Relaxed point defects in BaTbCuSeS2 (Pnma)

Each is one defect in a periodic cell, named by the atoms that it adds and removes. Nearby atoms may have rearranged, and its site needn't be the most stable one. Unless it was free, the lattice is the bulk crystal's, which may come from another functional.

Cu in place of one Ba atom (Ba11Cu13S24Se12Tb12, charge -1), loosely relaxed in r2SCAN:
72
Lattice="10.3356 0 0 0 12.1982 0 0 0 13.7048" pbc="T T T"
Ba 7.884 1.012 0.137
Ba 7.883 5.089 0.142
Ba 7.886 9.154 0.14
Se 4.548 1.017 1.484
Se 4.542 5.088 1.514
Se 4.537 9.143 1.514
S 0.64 1.018 1.61
S 0.659 5.111 1.625
S 0.662 9.123 1.628
S 7.776 3.059 2.545
S 7.777 7.118 2.568
S 7.777 11.18 2.55
Cu 2.559 1.011 2.931
Cu 2.564 5.054 2.991
Cu 2.564 9.169 2.997
Tb 5.16 3.023 3.436
Tb 0.052 3.075 3.378
Tb 0.031 7.116 3.429
Tb 5.174 7.116 3.416
Tb 0.052 11.158 3.376
Tb 5.159 11.209 3.435
Cu 7.652 1.017 3.79
Cu 7.732 5.082 3.849
Cu 7.74 9.162 3.848
S 2.593 3.025 4.231
S 2.592 11.2 4.227
S 2.608 7.109 4.3
S 5.835 1.016 5.171
Se 9.668 1.018 5.23
S 5.819 5.085 5.182
S 5.826 9.147 5.182
Se 9.703 5.07 5.315
Se 9.702 9.17 5.321
Ba 2.772 4.929 6.677
Ba 2.776 9.299 6.686
Ba 7.585 3.053 6.968
Ba 7.672 7.115 6.977
Ba 7.585 11.183 6.974
Cu 0.38 1.012 7.319
Se 0.702 3.058 8.399
Se 0.726 7.11 8.363
Se 0.699 11.174 8.403
S 4.605 3.083 8.533
S 4.574 7.117 8.495
S 4.612 11.148 8.538
S 7.813 1.013 9.412
S 7.801 5.088 9.413
S 7.798 9.141 9.409
Cu 2.693 3.025 9.844
Cu 2.677 7.113 9.843
Cu 2.698 11.206 9.847
Tb 5.195 1.015 10.201
Tb 0.053 1.014 10.344
Tb 0.042 5.099 10.281
Tb 5.208 5.08 10.264
Tb 0.041 9.131 10.282
Tb 5.21 9.152 10.263
Cu 7.847 3.049 10.705
Cu 7.831 7.111 10.704
Cu 7.844 11.181 10.706
S 2.633 1.017 11.147
S 2.618 5.086 11.141
S 2.622 9.149 11.145
S 9.742 3.064 12.065
S 9.74 7.111 12.05
S 9.741 11.165 12.066
Se 5.879 3.041 12.167
Se 5.873 7.12 12.185
Se 5.872 11.19 12.168
Ba 2.519 3.053 13.569
Ba 2.516 7.116 13.566
Ba 2.518 11.179 13.566

Cu in place of one Tb atom (Ba12Cu13S24Se12Tb11, charge -2), relaxed in r2SCAN:
72
Lattice="10.3356 0 0 0 12.1982 0 0 0 13.7048" pbc="T T T"
Ba 7.848 5.1 0.134
Ba 7.852 9.133 0.129
Se 4.473 1.014 1.513
Se 4.471 5.08 1.519
Se 4.466 9.148 1.521
S 0.625 1.016 1.666
S 0.627 5.096 1.671
S 0.625 9.135 1.669
S 7.734 3.036 2.54
S 7.732 11.199 2.536
S 7.73 7.12 2.581
Cu 2.532 1.01 2.999
Cu 2.526 5.086 3.007
Cu 2.521 9.152 3.009
Tb 5.143 3.037 3.412
Tb 10.312 3.054 3.413
Tb 5.14 7.116 3.422
Tb 10.314 7.115 3.424
Tb 5.141 11.193 3.411
Tb 10.31 11.176 3.412
Cu 7.687 1.012 3.847
Cu 7.686 5.073 3.847
Cu 7.682 9.176 3.846
S 2.564 3.047 4.3
S 2.565 7.116 4.309
S 2.562 11.183 4.302
S 5.785 1.014 5.191
S 5.784 5.079 5.19
S 5.783 9.152 5.191
Se 9.653 1.015 5.316
Se 9.648 5.081 5.32
Se 9.644 9.152 5.318
Ba 2.691 5.072 6.733
Ba 2.694 9.156 6.737
Ba 2.66 1.014 6.786
Ba 7.627 3.024 7.038
Ba 7.636 7.115 6.985
Ba 7.627 11.207 7.043
Se 0.692 3.092 8.339
Se 0.692 11.135 8.338
Se 0.664 7.114 8.391
S 4.57 3.062 8.481
S 4.556 7.115 8.49
S 4.572 11.169 8.481
Cu 10.008 1.013 8.84
S 7.762 5.088 9.406
S 7.763 9.137 9.405
S 7.855 1.017 9.488
Cu 2.647 3.023 9.849
Cu 2.643 7.112 9.839
Cu 2.646 11.209 9.848
Tb 5.193 1.015 10.283
Tb 0.004 5.018 10.318
Tb 5.19 5.061 10.269
Tb 0.004 9.21 10.321
Tb 5.192 9.169 10.27
Cu 7.845 3.079 10.748
Cu 7.806 7.108 10.7
Cu 7.849 11.153 10.738
S 2.633 1.016 11.078
S 2.608 5.089 11.119
S 2.609 9.14 11.12
S 9.71 7.112 12.042
Se 5.836 3.059 12.183
S 9.691 3.225 12.165
Se 5.817 7.114 12.16
S 9.693 11.008 12.161
Se 5.841 11.172 12.18
Ba 2.403 3 13.461
Ba 2.403 11.222 13.459
Ba 2.446 7.114 13.553
Ba 8.057 1.016 13.669

Cu in place of one Tb atom (Ba12Cu13S24Se12Tb11, charge -1, atomic moments summing to 0.8 μB), loosely relaxed in r2SCAN:
72
Lattice="10.3356 0 0 0 12.1982 0 0 0 13.7048" pbc="T T T"
Ba 7.845 5.099 0.144
Ba 7.855 9.13 0.139
Se 4.471 1.015 1.505
Se 4.469 5.079 1.509
Se 4.468 9.15 1.508
S 0.616 1.015 1.671
S 0.619 5.095 1.673
S 0.619 9.138 1.67
S 7.731 3.036 2.55
S 7.732 11.201 2.542
S 7.731 7.119 2.593
Cu 2.53 1.01 2.996
Cu 2.524 5.085 3.002
Cu 2.521 9.149 3
Tb 5.138 3.039 3.399
Tb 10.308 3.054 3.419
Tb 5.138 7.114 3.416
Tb 10.314 7.116 3.431
Tb 5.137 11.194 3.394
Tb 10.307 11.177 3.421
Cu 7.687 9.179 3.849
Cu 7.689 1.013 3.851
Cu 7.687 5.071 3.856
S 2.562 3.049 4.294
S 2.567 7.113 4.301
S 2.563 11.179 4.293
S 5.776 1.016 5.185
S 5.774 5.077 5.188
S 5.778 9.157 5.186
Se 9.65 1.015 5.336
Se 9.65 5.076 5.333
Se 9.644 9.16 5.332
Ba 2.714 1.017 6.736
Ba 2.687 5.074 6.725
Ba 2.724 9.136 6.718
Ba 7.598 3.05 6.991
Ba 7.631 7.118 6.977
Ba 7.595 11.195 6.993
Se 0.732 11.156 8.343
Se 0.669 3.021 8.372
Se 0.671 7.108 8.389
S 4.554 3.061 8.487
S 4.561 7.115 8.489
S 4.581 11.175 8.485
Cu 9.973 0.948 8.907
S 7.766 5.089 9.401
S 7.789 9.151 9.398
S 7.843 1.05 9.495
Cu 2.617 3.003 9.849
Cu 2.643 7.115 9.835
Cu 2.659 11.205 9.854
Tb 5.166 1.026 10.289
Tb -0.001 5.032 10.337
Tb 5.19 5.071 10.265
Tb 0.017 9.182 10.339
Tb 5.206 9.156 10.26
Cu 7.814 7.116 10.699
Cu 7.89 11.192 10.718
Cu 7.844 3.105 10.758
S 2.608 1.007 11.072
S 2.607 5.083 11.11
S 2.629 9.144 11.124
S 9.71 7.112 12.048
Se 5.836 3.061 12.177
S 9.688 3.219 12.163
Se 5.825 7.116 12.155
S 9.7 11.014 12.154
Se 5.882 11.184 12.153
Ba 2.393 3.003 13.485
Ba 2.395 11.219 13.491
Ba 2.445 7.109 13.557
Ba 8.05 1.025 13.7
